Relaxed structures from a DFT study of the reaction Ru(C6H6)(chd)* → Ru(cyclo[CCHCHCHCHCH])(chd)* + H* on Ru(0001) precovered with 1.3 chd per nm²

They can include metastable forms and reference structures, such as a clean host or a free molecule. Learned potentials proposed many of the starting structures, and made any amorphous part.

A slab (C12H16Ru100), relaxed in rev-vdW-DF2 with the first 50 atoms held:
128
Lattice="13.5531 0 0 -6.7765 11.7373 0 0 0 27.5" pbc="T T F"
Ru 0 1.565 6
Ru 2.711 1.565 6
Ru 5.421 1.565 6
Ru 8.132 1.565 6
Ru 10.842 1.565 6
Ru -1.355 3.912 6
Ru 1.355 3.912 6
Ru 4.066 3.912 6
Ru 6.777 3.912 6
Ru 9.487 3.912 6
Ru -2.711 6.26 6
Ru 0 6.26 6
Ru 2.711 6.26 6
Ru 5.421 6.26 6
Ru 8.132 6.26 6
Ru -4.066 8.607 6
Ru -1.355 8.607 6
Ru 1.355 8.607 6
Ru 4.066 8.607 6
Ru 6.776 8.607 6
Ru -5.421 10.955 6
Ru -2.711 10.955 6
Ru 0 10.955 6
Ru 2.711 10.955 6
Ru 5.421 10.955 6
Ru 1.355 0.782 8.138
Ru 4.066 0.782 8.138
Ru 6.777 0.782 8.138
Ru 9.487 0.782 8.138
Ru 12.198 0.782 8.138
Ru 0 3.13 8.138
Ru 2.711 3.13 8.138
Ru 5.421 3.13 8.138
Ru 8.132 3.13 8.138
Ru 10.843 3.13 8.138
Ru -1.355 5.477 8.138
Ru 1.355 5.477 8.138
Ru 4.066 5.477 8.138
Ru 6.777 5.477 8.138
Ru 9.487 5.477 8.138
Ru -2.711 7.825 8.138
Ru 0 7.825 8.138
Ru 2.711 7.825 8.138
Ru 5.421 7.825 8.138
Ru 8.132 7.825 8.138
Ru -4.066 10.172 8.138
Ru -1.355 10.172 8.138
Ru 1.355 10.172 8.138
Ru 4.066 10.172 8.138
Ru 6.777 10.172 8.138
Ru 0 1.558 10.285
Ru 2.709 1.561 10.273
Ru 5.421 1.567 10.276
Ru 8.132 1.569 10.28
Ru 10.845 1.567 10.28
Ru -1.351 3.915 10.272
Ru 1.355 3.913 10.266
Ru 4.07 3.919 10.265
Ru 6.775 3.918 10.275
Ru 9.491 3.913 10.276
Ru 8.126 6.248 10.267
Ru -2.717 6.26 10.259
Ru 0.008 6.26 10.261
Ru 2.713 6.252 10.262
Ru 5.417 6.258 10.252
Ru -4.079 8.607 10.292
Ru -1.356 8.611 10.269
Ru 1.351 8.61 10.275
Ru 4.061 8.617 10.287
Ru 6.791 8.601 10.284
Ru 5.422 10.95 10.279
Ru -5.424 10.956 10.268
Ru -2.709 10.961 10.281
Ru 0.004 10.957 10.261
Ru 2.713 10.961 10.28
Ru 1.361 0.779 12.342
Ru 4.067 0.787 12.344
Ru 6.782 0.784 12.34
Ru 9.498 0.794 12.346
Ru 12.194 0.77 12.347
Ru 0.012 3.083 12.33
Ru 2.732 3.114 12.329
Ru 5.408 3.104 12.332
Ru 8.133 3.096 12.332
Ru 10.83 3.126 12.336
Ru 4.052 5.443 12.323
Ru 9.521 5.465 12.35
Ru 2.709 7.838 12.333
Ru 5.403 7.835 12.334
Ru -2.689 7.881 12.309
Ru -4.044 10.193 12.336
Ru -1.365 10.212 12.326
Ru 1.367 10.21 12.327
Ru 4.057 10.194 12.337
Ru 6.776 10.201 12.334
Ru 1.354 5.415 12.374
Ru -1.324 5.468 12.366
Ru 8.175 7.837 12.438
Ru 0.008 7.863 12.394
Ru 6.741 5.446 12.462
H 5.148 8.006 14.202
C 8.512 6.516 14.348
H 2.44 7.699 14.346
C -0.709 5.647 14.443
C 0.706 5.174 14.452
C 7.452 5.523 14.519
H 9.553 6.151 14.497
C -0.865 7.088 14.478
C 6.09 5.948 14.571
C 8.238 7.91 14.611
C 0.251 7.983 14.572
H 0.759 4.101 14.712
H -1.863 7.498 14.702
H 7.733 4.529 14.876
H 5.37 5.204 14.923
C 5.767 7.382 14.949
H -4.456 8.524 14.907
H 0.002 9.008 14.868
H -1.463 5.059 14.987
C 1.59 7.479 15.075
H 6.734 9.286 15.325
H 2.628 5.593 15.39
C 1.598 5.985 15.395
C 6.974 8.212 15.387
H 5.013 7.359 15.758
H 1.896 8.074 15.955
H 1.206 5.855 16.426
H 7.175 7.992 16.456
